Relaxed crystal structures

Al6IrO12 (R-3), relaxed in r2SCAN:
{"group": "R-3", "cell": {"a": 8.604, "c": 8.022}, "sites": [["Al", "18f", 0.0182, 0.2376, 0.6367], ["Ir", "3a", 0, 0, 0], ["O", "18f", 0.0115, 0.2063, 0.3853], ["O", "18f", -0.0016, 0.1877, 0.8732]]}

CoIn6O12 (R-3), relaxed in r2SCAN:
{"group": "R-3", "cell": {"a": 9.318, "c": 8.969}, "sites": [["In", "18f", 0.0448, 0.258, 0.6503], ["Co", "3a", 0, 0, 0], ["O", "18f", 0.0266, 0.2232, 0.3992], ["O", "18f", 0.0361, 0.1829, 0.8887]]}
